Relaxed structures: amorphous SiO2/HfO2 with an oxide layer of 75% Te and 25% B

Each slab has the added oxide between SiO2 below and HfO2 above. Learned potentials melted, quenched and relaxed it. DFT then relaxed only its middle, for up to 12 steps.

A slab (B2Hf24O111Si24Te6), relaxed in r2SCAN:
167
Lattice="10.5 0 0 0 10.5 0 0 0 30" pbc="T T F"
O 4.413 2.258 5.389
O 3.94 5.146 5.439
O 2.058 3.404 5.578
O 4.41 7.723 5.693
O 2.868 0.084 5.85
O 1.858 6.798 5.848
O 5.436 10.142 5.78
Si 3.628 3.621 5.923
O 9.622 7.086 5.897
Si 4.308 0.776 6.138
O 0.536 1.276 6.086
O 7.02 7.79 6.055
Si 3.434 6.524 6.175
Si 5.616 8.594 6.344
O 0.703 9.109 6.267
O 10.113 3.799 6.418
Si 0.883 2.815 6.507
O 7.891 5.193 6.528
Si 0.564 7.515 6.525
Si 8.194 6.815 6.649
Si 1.424 10.497 6.586
O 8.135 2.381 7.24
Si 8.693 3.921 7.192
O 3.928 3.719 7.512
O 4.317 1.161 7.729
O 3.536 6.479 7.785
O 1.507 2.741 8.023
O 5.439 8.671 7.961
O 0.491 7.145 8.121
O 1.609 0.13 8.208
O 8.406 7.182 8.229
O 6.822 0.281 8.257
Si 7.302 1.797 8.524
Si 4.563 2.6 8.466
O 6.127 2.892 8.564
O 8.848 4.271 8.752
Si 1.221 1.483 9.01
Si 6.03 9.64 9.111
O 10.127 1.426 9.22
Si 9.74 7.282 9.168
Si 3.914 6.418 9.355
O 5.21 5.526 9.844
O 3.888 2.852 9.909
O 2.543 5.855 9.966
O 4.782 10.222 10.04
O 7.797 1.779 10.059
O 4.156 7.803 10.144
O 9.775 8.619 10.125
O 6.96 8.786 10.109
O 9.882 6.023 10.243
Si 9.086 4.6 10.281
O 1.851 1.52 10.499
Si 9.315 1.744 10.576
O 7.624 4.84 10.801
Si 2.772 2.728 11.084
O 9.658 3.272 11.066
Si 6.184 5.372 11.149
Si 4.194 9.103 11.1
O 1.705 3.967 11.343
Si 2.206 5.504 11.489
O 9.499 0.472 11.558
Si 9.56 9.335 11.597
Si 6.768 8.35 11.672
O 2.765 9.158 11.84
O 6.475 6.785 11.872
O 5.803 4.185 12.226
O 1.451 6.751 12.189
O 5.4 9.043 12.219
O 8.182 8.802 12.32
O 3.556 5.364 12.38
O 3.528 2.543 12.493
O 0.26 8.985 12.609
Si 1.712 8.277 12.754
Te 4.436 4.095 13.494
O 4.794 5.936 14.339
O 2.179 8.289 14.291
O 6.69 4.361 15.152
Te 5.697 6.108 15.955
B 7.557 3.928 16.107
O 7.978 2.57 16.217
Hf 2.616 8.313 16.231
Te 6.848 1.043 16.458
O 4.154 7.143 16.539
O 5.239 2.393 16.596
O 3.677 9.969 16.599
Te 9.942 8.416 16.653
O 0.772 9.748 16.74
O 0.866 7.2 16.79
Te 2.218 2.764 16.918
O 4.771 4.699 17.022
O 8.261 10.323 16.955
O 1.293 4.361 17.084
O 7.905 4.809 17.068
B 5.372 3.453 17.378
O 1.027 1.709 17.818
O 6.635 1.095 18.434
O 3.256 3.169 18.505
O 2.675 8.625 18.459
O 9.639 8.775 18.527
Te 4.24 9.854 18.528
O 6.003 3.535 18.61
O 6.458 8.768 18.689
O 9.657 3.703 18.872
O 9.625 6.209 18.865
Hf 0.903 10.326 18.912
Hf 0.77 4.985 18.982
O 2.668 5.946 19.008
O 6.161 6.068 18.993
O 2.814 0.536 19.122
O 9.657 0.772 19.149
Hf 7.979 4.905 19.107
Hf 7.949 10.098 19.101
Hf 4.431 4.985 19.287
O 1.16 3.512 20.328
Hf 2.635 7.522 20.337
Hf 6.241 7.612 20.328
O 4.374 8.693 20.279
O 0.936 8.78 20.346
Hf 2.817 2.189 20.399
Hf 6.188 2.221 20.353
Hf 9.785 2.364 20.352
Hf 9.709 7.56 20.403
O 7.844 3.445 20.518
O 8.062 8.737 20.642
O 4.455 3.551 20.666
O 7.755 0.899 20.794
O 1.01 1.033 20.797
O 4.572 1.028 20.831
O 0.887 6.244 20.811
O 7.981 6.216 20.813
O 4.429 6.288 20.863
O 2.706 2.148 22.481
O 6.207 2.146 22.479
O 9.708 2.146 22.479
O 2.706 7.399 22.489
O 6.206 7.397 22.483
O 9.711 7.396 22.486
O 2.709 4.873 22.681
O 6.207 4.872 22.68
O 9.71 4.871 22.679
O 2.709 10.121 22.678
O 6.209 10.12 22.676
O 9.713 10.119 22.678
Hf 0.96 0.735 22.965
Hf 4.459 0.735 22.964
Hf 7.961 0.734 22.963
Hf 0.959 5.987 22.973
Hf 4.458 5.987 22.972
Hf 7.96 5.984 22.97
Hf 2.708 3.399 24.067
Hf 6.208 3.397 24.065
Hf 9.709 3.397 24.065
Hf 6.209 8.65 24.067
Hf 9.711 8.649 24.069
Hf 2.709 8.652 24.071
O 0.956 2.103 24.438
O 4.461 2.104 24.435
O 7.959 2.105 24.433
O 0.957 7.354 24.447
O 4.464 7.356 24.443
O 7.956 7.356 24.438
O 0.959 4.544 24.495
O 4.457 4.545 24.495
O 7.959 4.545 24.493
O 0.961 9.796 24.494
O 4.458 9.797 24.491
O 7.961 9.797 24.49

A slab (B2Hf24O111Si24Te6), relaxed in r2SCAN:
167
Lattice="10.5 0 0 0 10.5 0 0 0 30" pbc="T T F"
O 0.461 9.756 5.316
O 0.655 1.933 5.421
O 9.621 7.134 5.511
O 3.019 0.403 5.748
O 9.746 4.379 5.815
Si 1.363 0.512 5.925
Si 9.87 8.713 6.009
O 8.379 9.39 5.999
Si 10.28 2.947 6.406
O 5.738 10.232 6.428
Si 9.252 5.818 6.459
Si 4.124 10.233 6.806
O 8.962 2.128 6.944
O 7.651 5.815 6.864
O 4.944 6.432 6.942
O 3.642 8.702 6.866
Si 7.14 9.61 7.056
O 2.16 6.698 7.405
O 1.25 0.537 7.541
O 0.056 8.493 7.462
Si 3.674 7.267 7.577
O 0.745 3.134 7.721
Si 6.43 6.566 7.657
O 6.796 8.162 7.72
O 10.139 5.967 7.815
Si 0.728 7.141 8.057
O 7.773 0.113 8.169
O 4.055 0.388 8.299
Si 8.644 1.46 8.396
Si 0.999 1.764 8.578
O 6.143 5.999 9.178
O 3.961 7.389 9.172
O 10.043 1.38 9.252
O 7.565 2.318 9.282
O 2.278 1.892 9.562
Si 3.692 1.061 9.713
O 0.8 7.275 9.661
Si 5.165 6.89 10.14
O 4.966 1.984 10.154
Si 6.559 1.924 10.504
O 3.468 10.319 10.72
O 5.832 8.201 10.813
O 6.956 0.399 10.969
O 4.58 5.858 11.206
Si 0.608 7.492 11.248
O 1.111 9.028 11.534
O 6.905 2.994 11.673
O 9.569 7.372 11.836
O 1.484 6.431 12.073
Te 6.705 9.386 12.13
Te 2.82 9.565 12.344
O 8.421 5.103 12.413
Si 7.968 3.597 12.721
Si 4.301 5.501 12.727
O 9.309 2.674 12.888
O 3.761 3.961 12.895
O 2.027 0.561 12.992
Te 9.907 0.831 13.014
O 5.233 9.958 12.996
Si 9.168 6.392 13.108
O 5.751 5.596 13.512
O 3.361 6.48 13.54
O 8.377 0.125 13.726
Si 1.634 6.25 13.762
O 10.451 5.964 13.937
O 8.077 7.1 14.123
O 7.234 3.543 14.203
Si 3.121 3.73 14.384
O 1.928 4.783 14.572
O 1.587 7.723 14.582
O 2.719 2.236 14.74
O 0.217 1.098 14.752
Te 6.105 4.781 15.185
Si 1.794 1.045 15.292
O 4.424 3.973 15.401
O 2.455 10.061 15.412
Si 2.209 8.504 15.832
Te 7.966 7.856 15.987
O 9.829 8.073 16.014
Te 8.549 2.37 16.205
O 3.592 7.777 16.283
O 6.612 2.636 16.42
O 8.127 6.197 16.836
O 1.565 1.47 16.887
O 1.323 8.532 17.191
O 8.62 0.901 17.301
O 8.901 3.712 17.434
O 5.076 5.891 17.542
B 5.886 2.357 17.599
Si 4.356 7.33 17.629
Si 10.238 8.313 17.65
O 5.094 1.286 17.652
B 1.981 2.458 17.782
O 1.682 3.757 17.75
O 8.591 8.811 17.899
O 5.395 8.538 18.01
O 10.281 6.916 18.648
O 6.101 3.229 18.657
Hf 8.728 5.295 18.661
O 2.671 1.877 18.887
O 3.266 7.01 18.893
O 0.076 9.368 19.028
Hf 5.154 10.29 19.022
Hf 8.834 0.104 19.194
O 10.415 1.46 19.313
Hf 1.746 5.166 19.303
O 7.059 6.239 19.334
O 3.283 9.674 19.282
O 6.949 0.628 19.423
O 3.534 4.355 19.428
O 10.357 4.591 19.53
Hf 5.356 5.08 19.494
Hf 1.598 0.171 19.577
O 8.235 3.724 20.21
Hf 6.798 2.343 20.616
O 8.566 9.022 20.598
Hf 3.414 2.731 20.693
Hf 10.168 2.906 20.675
Hf 6.99 7.722 20.702
Hf 10.373 7.862 20.668
Hf 3.374 8.066 20.665
O 5.346 8.949 20.662
O 1.615 3.749 20.85
O 4.913 1.196 20.857
O 5.319 3.717 21.044
O 1.632 6.537 20.957
O 5.084 6.468 21.047
O 1.572 9.065 20.986
O 8.665 1.33 21.124
O 8.805 6.542 21.139
O 1.818 1.228 21.199
O 3.404 7.633 22.749
O 6.907 7.635 22.748
O 10.406 7.635 22.748
O 3.401 2.383 22.751
O 6.903 2.384 22.752
O 10.404 2.382 22.754
O 3.404 5.107 22.947
O 6.902 5.106 22.946
O 10.401 5.107 22.948
O 3.403 10.356 22.944
O 6.905 10.358 22.946
O 10.403 10.355 22.948
Hf 1.653 0.97 23.236
Hf 5.154 0.971 23.233
Hf 8.655 0.972 23.237
Hf 1.653 6.22 23.232
Hf 5.153 6.222 23.233
Hf 8.651 6.22 23.234
Hf 3.403 3.634 24.336
Hf 6.901 3.634 24.336
Hf 10.402 3.634 24.338
Hf 3.403 8.884 24.334
Hf 6.904 8.885 24.334
Hf 10.403 8.882 24.335
O 1.653 2.339 24.709
O 5.152 2.338 24.706
O 8.654 2.34 24.709
O 1.653 7.589 24.703
O 5.155 7.59 24.704
O 8.653 7.589 24.705
O 1.653 4.78 24.759
O 5.153 4.78 24.761
O 8.649 4.78 24.762
O 1.654 10.03 24.762
O 5.153 10.03 24.758
O 8.653 10.031 24.763

A slab (B2Hf24O111Si24Te6), relaxed in r2SCAN:
167
Lattice="10.5 0 0 0 10.5 0 0 0 30" pbc="T T F"
O 3.448 8.718 5.318
O 6.03 9.548 5.447
O 0.634 7.739 5.472
O 8.596 8.468 5.806
O 4.009 0.845 5.914
Si 2.166 7.961 6.043
Si 4.506 9.771 6.029
O 7.993 0.663 6.079
O 9.42 3.087 6.197
Si 7.485 9.611 6.22
O 9.349 5.873 6.289
O 2.666 6.396 6.27
O 3.148 3.468 6.381
Si 9.773 7.464 6.362
O 10.472 0.589 6.463
Si 9.185 1.55 6.757
Si 3.411 1.947 6.976
Si 9.834 4.478 7.003
Si 2.521 4.906 6.978
O 0.948 4.583 7.152
O 1.863 9.152 7.158
Si 1.078 0.036 7.519
O 2.069 1.305 7.635
O 4.611 9.432 7.626
O 7.209 9.273 7.783
O 10.144 7.732 7.939
O 4.399 2.02 8.274
O 3.348 5.159 8.335
O 8.902 1.745 8.357
O 9.188 4.302 8.491
Si 5.838 8.989 8.581
O 0.243 10.16 8.859
O 5.655 7.423 8.97
Si 10.448 8.591 9.281
Si 8.983 2.992 9.398
Si 3.756 2.228 9.801
O 2.132 2.216 9.898
Si 3.381 5.088 9.94
O 5.955 9.808 9.983
O 1.177 7.864 10.06
O 7.681 3.066 10.35
O 4.144 3.711 10.312
O 9.175 8.581 10.29
O 10.229 3.026 10.392
O 1.884 5.32 10.431
Si 5.708 6.7 10.415
O 6.635 5.399 10.509
O 4.192 6.258 10.691
O 4.18 1.128 10.898
Si 1.031 2.415 11.053
Si 1.191 6.611 11.127
O 10.177 6.043 11.28
Si 7.14 4.153 11.42
O 6.147 7.754 11.549
Si 6.261 9.37 11.517
O 0.496 1.049 11.721
Si 9.016 8.771 11.897
O 7.743 9.781 12.053
O 1.676 3.297 12.22
O 6.031 3.432 12.334
Si 4.005 0.563 12.406
O 8.235 4.753 12.459
O 10.452 9.224 12.504
O 5.15 9.927 12.544
Si 9.293 5.964 12.623
O 1.768 7.086 12.55
O 8.599 7.434 12.719
O 2.561 10.371 12.743
Si 0.929 10.477 12.827
O 4.358 1.722 13.476
B 1.893 3.609 13.537
O 2.349 4.9 13.727
Si 5.488 2.876 13.77
O 10.185 5.693 13.945
Te 5.07 5.957 14.171
O 0.467 0.353 14.347
O 1.706 2.736 14.534
O 4.717 4.105 14.518
Te 1.474 6.389 14.491
O 6.654 2.356 14.706
Te 10.34 2.046 15.02
O 3.737 6.752 15.17
O 6.547 6.105 15.288
O 8.874 1.185 15.943
O 1.108 5.114 16.067
Te 4.298 10.165 16.307
O 2.961 1.004 16.394
Te 9.232 9.086 16.432
Hf 7.363 2.416 16.591
O 8.819 3.92 16.557
O 0.704 1.712 16.741
O 5.715 0.754 16.825
O 7.978 7.753 16.783
O 0.268 8.087 16.821
Hf 7.696 5.669 16.959
B 2.005 1.549 17.212
O 6.338 4.056 17.207
Te 0.363 4.587 17.706
O 9.583 5.941 18.002
O 4.177 9.461 18.032
O 9.306 9.93 18.149
O 2.072 1.817 18.532
O 7.244 1.846 18.573
O 1.512 5.906 18.688
O 6.803 6.07 18.663
O 6.617 9.347 18.839
O 4.623 2.478 18.921
O 4.321 5.883 18.881
Hf 0.354 7.637 18.918
O 1.348 9.454 18.908
Hf 5.591 0.66 19.08
Hf 0.167 0.766 19.201
Hf 5.588 4.294 19.157
Hf 5.582 7.607 19.21
O 9.816 2.581 19.31
O 9.335 7.886 20.032
Hf 2.844 5.777 20.331
Hf 8.039 9.271 20.345
O 4.026 0.463 20.36
Hf 8.169 2.251 20.366
Hf 3.039 2.46 20.366
O 3.97 7.842 20.354
Hf 2.73 9.407 20.386
O 9.282 0.417 20.571
O 6.912 3.847 20.601
O 1.679 4.033 20.682
O 4.149 4.168 20.683
O 1.505 7.547 20.718
O 1.493 0.731 20.799
O 6.739 0.661 20.777
O 6.644 7.77 20.83
O 2.691 2.357 22.449
O 2.693 5.845 22.444
O 7.942 5.849 22.447
O 2.693 9.348 22.448
O 7.944 9.343 22.45
O 7.941 2.347 22.45
O 5.416 2.346 22.643
O 0.164 2.351 22.641
O 0.167 5.849 22.637
O 5.418 5.846 22.64
O 5.417 9.345 22.64
O 0.169 9.351 22.643
Hf 1.281 0.602 22.933
Hf 6.532 0.596 22.934
Hf 1.284 4.1 22.931
Hf 6.532 4.098 22.933
Hf 1.284 7.597 22.928
Hf 6.536 7.595 22.933
Hf 3.947 2.348 24.032
Hf 9.198 2.348 24.033
Hf 3.948 5.845 24.029
Hf 9.201 5.846 24.031
Hf 3.949 9.345 24.031
Hf 9.199 9.346 24.032
O 2.655 0.603 24.402
O 7.904 0.597 24.403
O 2.656 4.103 24.406
O 7.907 4.1 24.403
O 2.657 7.597 24.4
O 7.908 7.598 24.407
O 5.095 0.594 24.456
O 10.345 0.599 24.459
O 5.098 4.096 24.457
O 10.348 4.098 24.456
O 5.097 7.595 24.457
O 10.349 7.596 24.453

A slab (B2Hf24O111Si24Te6), relaxed in r2SCAN:
167
Lattice="10.5 0 0 0 10.5 0 0 0 30" pbc="T T F"
O 0.962 0.732 5.52
O 6.463 9.793 5.466
O 8.982 10.395 5.527
O 3.79 0.089 5.748
O 8.366 7.775 5.704
O 9.45 2.54 5.768
O 7.145 3.904 5.847
Si 7.912 9.303 6.045
Si 9.97 1.032 6.128
O 9.337 5.275 6.077
O 4.889 5.607 6.15
O 4.597 8.189 6.195
Si 5.062 9.721 6.304
Si 2.286 0.317 6.384
O 4.737 3.018 6.39
Si 8.681 3.822 6.415
Si 5.747 4.28 6.582
Si 9.066 6.73 6.759
Si 4.341 6.861 7.055
O 0.046 7.358 7.089
O 1.889 9.407 7.096
O 2.49 1.681 7.258
O 2.732 6.909 7.401
Si 3.699 2.698 7.58
O 9.979 0.842 7.743
Si 1.471 7.931 7.653
O 7.829 9.237 7.679
O 5.452 10.163 7.843
O 8.748 3.639 8.035
O 8.011 6.479 8.019
O 3.157 4.156 8.12
O 6.177 4.528 8.133
O 5.326 6.929 8.365
Si 6.609 5.971 8.739
Si 6.807 9.943 8.734
O 4.516 2.015 8.799
O 0.675 4.201 8.759
O 7.762 0.675 9.248
O 1.296 8.17 9.236
Si 9.391 0.826 9.255
Si 9.705 3.747 9.308
Si 2.147 4.008 9.387
O 9.757 2.251 9.973
O 2.428 2.555 10.135
O 6.247 9.273 10.093
O 10.095 10.106 10.084
Si 3.961 1.931 10.325
O 9.194 4.889 10.302
O 6.702 6.136 10.308
Si 0.332 8.69 10.415
O 2.373 5.139 10.512
O 9.736 7.539 10.67
O 4.148 0.392 10.782
O 3.902 8.399 11.111
Si 5.026 9.559 11.126
Si 9.445 6.097 11.37
O 4.59 2.825 11.507
O 1.325 8.856 11.707
Si 6.671 5.872 11.936
O 6.711 4.242 11.974
Si 1.847 5.32 12.022
O 0.28 5.602 12.142
O 6.819 1.639 12.213
Si 2.723 8.198 12.196
O 8.215 6.275 12.361
Si 5.915 2.96 12.463
O 2.58 6.629 12.607
O 5.738 9.647 12.616
O 5.551 6.586 12.768
O 2.143 4.025 12.978
Te 7.455 10.454 13.05
Te 1.206 2.422 13.478
O 3.231 8.885 13.596
O 5.501 3.19 14.03
O 10.106 3.314 13.972
O 8.288 8.883 14.194
O 0.248 7.534 14.648
O 6.911 0.635 14.664
O 7.986 3.734 14.744
Te 4.501 7.886 14.663
B 9.074 2.922 14.863
O 1.927 2.226 15.114
Si 6.446 3.643 15.272
Te 1.302 6.185 15.279
O 3.034 7.036 15.592
O 9.171 1.878 15.705
O 7.827 6.633 15.677
O 6.026 5.116 15.825
Te 8.786 8.28 15.914
O 4.617 9.246 15.955
B 6.661 6.243 16.293
O 6.394 2.588 16.504
Hf 7.541 0.912 16.6
Te 2.689 0.621 16.673
O 7.33 9.319 16.748
O 3.807 2.037 16.971
O 0.791 6.354 17.038
O 6.035 6.956 17.279
Hf 5.344 9.089 17.926
O 1.34 1.007 17.971
O 6.117 0.604 18.141
O 3.572 10.273 18.206
O 8.796 0.909 18.256
O 9.006 7.174 18.288
Hf 5.143 2.51 18.531
O 1.035 3.903 18.476
O 9.06 3.966 18.478
O 3.809 4.235 18.462
O 6.288 4.169 18.523
O 4.032 7.604 18.59
Hf 10.317 5.632 18.684
Hf 10.364 2.284 18.846
Hf 5.066 5.8 18.862
O 6.644 9.02 19.503
O 1.379 9.217 19.815
Hf 7.677 0.443 19.916
Hf 2.459 4.003 19.931
O 1.413 6.002 19.861
Hf 2.456 0.367 19.986
O 6.61 2.234 20.049
Hf 7.701 4.047 19.983
Hf 8.043 7.603 19.972
O 6.66 6.032 20.065
Hf 2.606 7.705 20.059
O 3.849 2.239 20.164
O 1.296 2.145 20.272
O 9.101 2.259 20.458
O 9.185 5.733 20.461
O 3.862 5.76 20.506
O 8.968 9.378 20.486
O 3.839 9.373 20.556
O 2.689 0.545 22.112
O 7.942 0.55 22.098
O 2.69 4.034 22.119
O 7.943 4.046 22.098
O 2.692 7.532 22.111
O 7.945 7.544 22.095
O 5.213 0.546 22.295
O 10.467 0.546 22.307
O 5.215 4.044 22.301
O 10.468 4.045 22.31
O 5.216 7.543 22.291
O 10.471 7.547 22.302
Hf 4.095 2.294 22.597
Hf 9.352 2.296 22.59
Hf 4.098 5.792 22.596
Hf 9.353 5.796 22.586
Hf 4.099 9.293 22.589
Hf 9.354 9.296 22.587
Hf 1.435 0.542 23.698
Hf 6.683 0.547 23.68
Hf 1.433 4.041 23.703
Hf 6.687 4.047 23.683
Hf 1.435 7.542 23.696
Hf 6.686 7.546 23.678
O 7.975 5.8 24.05
O 7.974 9.297 24.047
O 0.283 2.294 24.127
O 2.726 2.287 24.076
O 5.535 2.296 24.117
O 7.974 2.3 24.055
O 0.282 5.797 24.123
O 2.725 5.791 24.071
O 5.535 5.8 24.117
O 0.284 9.294 24.124
O 2.726 9.288 24.059
O 5.535 9.296 24.11

A slab (B2Hf24O111Si24Te6), relaxed in r2SCAN:
167
Lattice="10.5 0 0 0 10.5 0 0 0 30" pbc="T T F"
O 3.967 4.629 5.261
O 3.258 1.998 5.497
O 1.226 3.705 5.553
O 4.621 7.228 5.594
Si 2.859 3.557 5.856
O 6.643 5.344 5.924
Si 5.016 5.669 6.008
O 9.648 1.973 6.325
O 9.304 4.615 6.304
O 6.356 9.007 6.259
O 3.869 9.921 6.313
O 8.404 7.239 6.362
Si 10.417 3.417 6.535
Si 4.815 8.59 6.528
O 8.76 9.915 6.486
Si 3.644 0.997 6.743
Si 8.084 5.656 6.689
Si 7.81 8.662 6.891
Si 8.967 0.831 7.273
O 5.014 1.647 7.332
O 2.965 3.715 7.468
O 4.716 5.544 7.586
O 7.546 1.38 7.832
O 2.458 1.23 7.885
O 0.539 3.223 8.054
O 4.599 8.04 8.057
O 2.336 6.853 8.242
O 8.011 5.58 8.317
Si 2.073 2.758 8.42
Si 6.07 1.26 8.479
Si 3.93 6.607 8.484
O 7.625 8.585 8.524
O 9.85 0.458 8.568
O 5.637 10.237 8.847
O 10.43 6.488 9.041
O 0.984 8.976 9.133
Si 1.239 7.381 9.316
Si 9.081 5.713 9.534
Si 6.623 9.229 9.621
Si 0.33 10.327 9.723
O 5.946 2.142 9.825
O 2.249 3.115 9.961
O 4.091 6.151 10.021
O 9.463 4.248 10.086
O 1.591 0.687 10.316
O 5.806 8.231 10.563
O 7.531 10.134 10.611
O 8.364 6.408 10.799
O 1.779 7.07 10.823
Si 1.585 2.124 11.068
O 10.031 10.064 11.111
O 10.496 2.3 11.348
Si 3.168 6.406 11.338
Si 6.169 2.49 11.395
Si 9.295 3.389 11.435
O 7.745 2.909 11.556
O 5.032 3.582 11.784
Si 8.604 9.859 11.79
O 2.914 5.036 12.14
Si 5.479 7.982 12.136
O 2.581 2.385 12.325
Si 8.069 6.886 12.306
O 3.958 7.469 12.288
O 8.596 8.384 12.389
O 5.839 1.311 12.458
Si 3.629 3.651 12.63
O 6.481 6.798 12.603
O 9.707 4.114 12.803
O 5.789 9.297 13.007
O 8.115 0.258 13.052
Si 6.505 0.195 13.417
O 8.789 6.143 13.528
B 9.229 4.883 13.802
O 3.872 3.681 14.218
Te 0.989 0.792 14.428
O 6.269 0.371 14.997
O 9.155 4.417 15.07
O 1.193 8.011 15.23
O 2.303 10.188 15.227
Te 4.073 5.412 15.316
O 2.142 5.486 15.31
O 1.273 2.352 15.379
O 6.398 4.967 15.447
O 10.484 10.164 15.582
B 1.2 9.325 15.894
Te 7.97 5.394 16.272
Te 1.744 6.922 16.686
O 3.644 7.031 16.653
Te 6.51 0.972 16.825
O 4.048 4.177 16.861
Te 2.663 2.694 17.013
O 1.414 9.03 17.279
O 8.085 3.991 17.445
O 7.766 10.252 17.399
O 1.28 3.785 17.512
O 5.081 0.115 17.629
O 3.174 2.782 18.994
O 2.768 0.165 19.131
O 9.959 0.158 19.13
O 6.328 5.542 19.087
O 9.816 5.46 19.147
O 9.832 8.143 19.084
O 6.291 2.94 19.171
O 2.895 8.114 19.192
O 6.352 8.492 19.178
Hf 8.276 9.427 19.244
O 9.812 2.967 19.346
O 2.835 5.319 19.274
Hf 4.457 9.435 19.303
Hf 1.114 9.484 19.383
Hf 0.964 4.314 19.505
Hf 8.092 4.276 19.485
Hf 4.658 4.372 19.489
O 7.886 0.52 20.463
O 4.763 0.488 20.606
Hf 6.356 6.985 20.64
Hf 9.835 1.532 20.655
Hf 2.862 1.56 20.654
Hf 2.843 6.816 20.721
Hf 9.821 6.882 20.683
Hf 6.324 1.766 20.764
O 1.118 0.5 20.936
O 8.055 5.787 20.917
O 1.047 5.773 20.974
O 4.658 5.78 20.951
O 1.257 3.016 21.063
O 4.567 3.068 21.142
O 1.087 8.294 21.093
O 4.593 8.31 21.111
O 8.142 8.328 21.092
O 8.043 3.015 21.175
O 2.858 1.901 22.802
O 6.355 1.903 22.8
O 9.853 1.901 22.797
O 2.857 7.152 22.8
O 6.351 7.152 22.802
O 9.856 7.151 22.798
O 2.859 4.428 22.993
O 6.352 4.429 22.994
O 9.857 4.426 22.993
O 2.858 9.678 22.994
O 6.354 9.68 22.992
O 9.856 9.678 22.993
Hf 1.108 3.313 23.28
Hf 4.605 3.311 23.285
Hf 8.104 3.313 23.282
Hf 1.106 8.564 23.279
Hf 4.606 8.561 23.283
Hf 8.105 8.564 23.282
Hf 2.858 0.647 24.385
Hf 6.356 0.649 24.384
Hf 9.857 0.651 24.382
Hf 2.858 5.898 24.384
Hf 6.355 5.897 24.386
Hf 9.857 5.898 24.381
O 1.102 1.944 24.754
O 4.61 1.942 24.76
O 8.108 1.943 24.757
O 4.604 4.748 24.815
O 8.105 4.748 24.808
O 1.109 4.75 24.808
O 1.103 7.192 24.751
O 4.606 7.191 24.758
O 8.107 7.189 24.752
O 1.108 10.002 24.806
O 4.607 9.999 24.811
O 8.105 10 24.808
